Relaxed structures: Pnnm RuSb2(110) on P21/m ZrSe3(001)

3 cells of RuSb2(110) on 4 of ZrSe3(001), with [001] along [1-20]; the film is strained by −1.5% and −3.9% in the plane and +1.2% along its normal. The learned potential PET-MAD placed the film on the substrate, for up to three pairs of terminations. DFT then relaxed up to 6 Å on each side of the interface, with the rest of the substrate held and the rest of the film rigid, and the same atoms of each slab alone.

The interface (30 Ru, 60 Sb, 72 Se and 24 Zr atoms), relaxed in r2SCAN+rVV10:
186
Lattice="7.522 5.4177 0 -7.522 5.4177 0 0 0 64" pbc="T T F"
Se -2.828 2.155 7.517
Se 0.933 2.155 7.517
Se -6.58 5.232 7.492
Se -2.819 5.232 7.492
Se 0.942 5.232 7.492
Se 4.703 5.232 7.492
Se -2.828 7.573 7.517
Se 0.933 7.573 7.517
Zr -0.943 0.978 9.138
Zr -4.704 6.396 9.138
Zr -0.943 6.396 9.138
Zr 2.818 6.396 9.138
Se -4.701 3.69 10.125
Se -0.94 3.69 10.125
Se 2.821 3.69 10.125
Se -0.94 9.107 10.125
Se 0.939 0.977 11.12
Se -2.822 6.395 11.12
Se 0.939 6.395 11.12
Se 4.7 6.395 11.12
Zr -2.821 3.689 12.106
Zr 0.94 3.688 12.106
Zr 4.701 3.689 12.106
Zr 0.94 9.106 12.106
Se -0.94 2.49 13.711
Se 2.821 2.49 13.711
Se -0.94 7.908 13.711
Se 2.821 7.908 13.711
Se -4.701 4.844 13.768
Se -0.94 4.844 13.768
Se 2.821 4.844 13.768
Se 6.582 4.844 13.768
Se 0.94 1.056 16.947
Se -2.821 6.474 16.947
Se 0.94 6.474 16.947
Se 4.701 6.474 16.947
Se -2.821 3.41 17.005
Se 0.94 3.41 17.005
Se 4.701 3.41 17.005
Se 0.94 8.828 17.005
Zr -0.94 2.211 18.609
Zr 2.821 2.211 18.609
Zr -0.94 7.629 18.609
Zr 2.821 7.629 18.609
Se -4.701 4.924 19.582
Se -0.94 4.924 19.582
Se 2.821 4.924 19.582
Se 6.582 4.924 19.582
Se -2.821 2.209 20.598
Se 0.94 2.209 20.598
Se -2.821 7.627 20.598
Se 0.94 7.627 20.598
Zr -6.582 4.922 21.57
Zr -2.821 4.922 21.57
Zr 0.94 4.922 21.57
Zr 4.701 4.922 21.57
Se -4.701 3.724 23.175
Se -0.94 3.724 23.175
Se 2.821 3.724 23.175
Se -4.701 6.078 23.232
Se -0.94 6.078 23.232
Se 2.821 6.078 23.232
Se 6.582 6.078 23.232
Se -0.94 9.141 23.175
Se -2.821 2.29 26.411
Se 0.94 2.29 26.411
Se -2.821 7.708 26.411
Se 0.94 7.708 26.411
Se -2.821 4.644 26.469
Se 0.94 4.644 26.469
Se 4.701 4.644 26.469
Se 0.94 10.062 26.469
Zr -4.701 3.445 28.073
Zr -0.94 3.445 28.073
Zr 2.821 3.445 28.073
Zr -0.94 8.863 28.073
Se -0.941 0.749 29.084
Se -4.715 6.165 29.063
Se -0.932 6.154 29.061
Se 2.847 6.168 29.087
Se 4.698 3.47 30.034
Se 0.952 8.886 30.03
Se -2.813 3.447 30.062
Se 0.93 3.458 30.053
Zr -2.831 6.198 31.038
Zr 0.956 6.154 31.048
Zr 0.935 0.788 31.092
Zr 4.737 6.158 31.105
Se -0.9 7.608 32.416
Se -4.691 4.832 32.541
Se 2.85 2.065 32.627
Se 2.819 4.823 32.644
Se -0.955 2.062 32.713
Se -0.955 4.877 32.684
Se 6.609 4.909 32.666
Se 2.776 7.476 32.671
Sb -1.342 6.443 35.144
Sb 1.348 8.196 35.064
Sb -4.044 5.083 35.462
Sb 2.111 4.29 36.105
Sb 4.592 6.174 36.108
Sb -0.428 2.538 36.194
Ru 0.712 6.348 36.831
Ru 3.202 8.223 36.932
Ru 1.999 1.805 36.983
Ru 4.462 3.71 37.038
Ru -1.8 4.565 37.005
Ru 6.921 5.503 37.056
Sb -0.676 8.407 37.784
Sb -5.778 4.785 37.886
Sb -3.159 6.658 37.89
Sb -2.741 3.228 39.044
Sb -0.2 5.03 39.013
Sb 2.277 6.849 38.988
Sb -1.139 0.927 39.416
Sb 1.401 2.709 39.388
Sb 3.884 4.541 39.404
Sb -5.653 4.734 40.668
Sb -3.145 6.54 40.668
Sb -0.638 8.345 40.668
Ru 0.483 1.346 41.485
Ru 2.991 3.151 41.485
Ru -3.276 4.053 41.482
Ru 5.498 4.957 41.485
Ru -0.769 5.859 41.482
Ru 1.738 7.665 41.482
Sb -0.902 3.375 42.301
Sb 1.606 5.181 42.301
Sb 4.113 6.987 42.301
Sb 2.049 1.8 43.561
Sb 4.556 3.606 43.561
Sb 7.064 5.412 43.561
Sb -3.876 4.92 43.909
Sb -1.369 6.726 43.909
Sb 1.138 8.532 43.909
Sb -0.929 3.347 45.172
Sb 1.579 5.153 45.172
Sb 4.086 6.958 45.172
Ru -1.06 0.86 45.986
Ru 1.447 2.666 45.986
Ru -4.822 3.57 45.989
Ru 3.955 4.472 45.986
Ru -2.315 5.376 45.989
Ru 0.193 7.182 45.989
Sb -6.207 5.6 46.805
Sb -3.7 7.406 46.805
Sb -1.193 9.212 46.805
Sb -3.256 4.025 48.065
Sb -0.749 5.831 48.065
Sb 1.758 7.637 48.065
Sb -1.66 1.727 48.413
Sb 0.848 3.533 48.413
Sb 3.355 5.339 48.413
Sb -6.234 5.572 49.676
Sb -3.727 7.378 49.676
Sb -1.22 9.183 49.676
Ru -0.098 2.183 50.493
Ru 2.409 3.989 50.493
Ru -3.858 4.891 50.49
Ru 4.916 5.795 50.493
Ru -1.351 6.697 50.49
Ru 1.157 8.502 50.49
Sb -1.484 4.213 51.309
Sb 1.024 6.019 51.309
Sb 3.531 7.825 51.309
Sb -1.001 0.806 52.59
Sb 1.506 2.612 52.59
Sb 4.014 4.418 52.59
Sb -4.421 5.713 52.976
Sb -1.914 7.519 52.976
Sb 0.594 9.325 52.976
Sb -1.44 4.127 54.102
Sb 1.067 5.933 54.102
Sb 3.574 7.739 54.102
Ru -1.599 1.68 54.982
Ru 0.908 3.486 54.982
Ru 3.416 5.292 54.982
Ru -5.328 4.333 55.06
Ru -2.821 6.139 55.06
Ru -0.314 7.945 55.06
Sb 0.79 0.981 55.809
Sb 3.297 2.787 55.809
Sb 5.805 4.593 55.809
Sb -3.207 4.01 56.717
Sb -0.7 5.816 56.717
Sb 1.808 7.622 56.717

The strained slab of Pnnm RuSb2(110) alone (30 Ru and 60 Sb atoms), relaxed in r2SCAN+rVV10:
90
Lattice="7.522 5.4177 0 -7.522 5.4177 0 0 0 35.84" pbc="T T F"
Sb -0.316 5.509 6.936
Sb -3.801 5.194 7.522
Sb 0.944 8.603 7.527
Sb 2.088 4.457 8.313
Sb 4.596 6.324 8.284
Sb -0.354 2.607 8.472
Ru -1.732 4.679 9.122
Ru 3.201 8.405 9.061
Ru 2.046 1.952 9.184
Ru 4.452 3.879 9.247
Ru 6.948 5.527 9.165
Ru 0.739 6.525 9.193
Sb -5.711 4.949 10.044
Sb -3.108 6.757 9.995
Sb -0.725 8.504 10.022
Sb -2.712 3.346 11.183
Sb -0.173 5.151 11.222
Sb 2.331 6.993 11.189
Sb -1.101 1.015 11.578
Sb 1.429 2.819 11.581
Sb 3.898 4.674 11.604
Sb -5.631 4.849 12.85
Sb -3.124 6.655 12.85
Sb -0.616 8.46 12.85
Ru 0.505 1.461 13.668
Ru 3.012 3.267 13.668
Ru -3.255 4.168 13.664
Ru 5.52 5.072 13.668
Ru -0.748 5.974 13.664
Ru 1.76 7.78 13.664
Sb -0.88 3.49 14.483
Sb 1.627 5.296 14.483
Sb 4.134 7.102 14.483
Sb 2.071 1.915 15.744
Sb 4.578 3.721 15.744
Sb 7.085 5.527 15.744
Sb -3.855 5.035 16.092
Sb -1.347 6.841 16.092
Sb 1.16 8.647 16.092
Sb -0.907 3.462 17.354
Sb 1.6 5.268 17.354
Sb 4.107 7.074 17.354
Ru -1.038 0.975 18.169
Ru 1.469 2.781 18.169
Ru -4.801 3.685 18.172
Ru 3.976 4.587 18.169
Ru -2.293 5.491 18.172
Ru 0.214 7.297 18.172
Sb -6.186 5.715 18.987
Sb -3.678 7.521 18.987
Sb -1.171 9.327 18.987
Sb -3.235 4.14 20.248
Sb -0.728 5.946 20.248
Sb 1.78 7.752 20.248
Sb -1.638 1.842 20.596
Sb 0.869 3.648 20.596
Sb 3.376 5.454 20.596
Sb -6.213 5.687 21.858
Sb -3.706 7.492 21.858
Sb -1.198 9.298 21.858
Ru -0.077 2.299 22.676
Ru 2.431 4.104 22.676
Ru -3.837 5.006 22.672
Ru 4.938 5.91 22.676
Ru -1.329 6.812 22.672
Ru 1.178 8.617 22.672
Sb -1.462 4.328 23.491
Sb 1.045 6.134 23.491
Sb 3.553 7.94 23.491
Sb -0.98 0.921 24.773
Sb 1.528 2.727 24.773
Sb 4.035 4.533 24.773
Sb -4.399 5.828 25.159
Sb -1.892 7.634 25.159
Sb 0.615 9.44 25.159
Sb -1.419 4.242 26.285
Sb 1.088 6.048 26.285
Sb 3.596 7.854 26.285
Ru -1.578 1.795 27.164
Ru 0.93 3.601 27.164
Ru -5.307 4.448 27.242
Ru 3.437 5.407 27.164
Ru -2.8 6.254 27.242
Ru -0.292 8.06 27.242
Sb 0.811 1.096 27.991
Sb 3.319 2.902 27.991
Sb 5.826 4.708 27.991
Sb -3.186 4.125 28.899
Sb -0.678 5.931 28.899
Sb 1.829 7.737 28.899
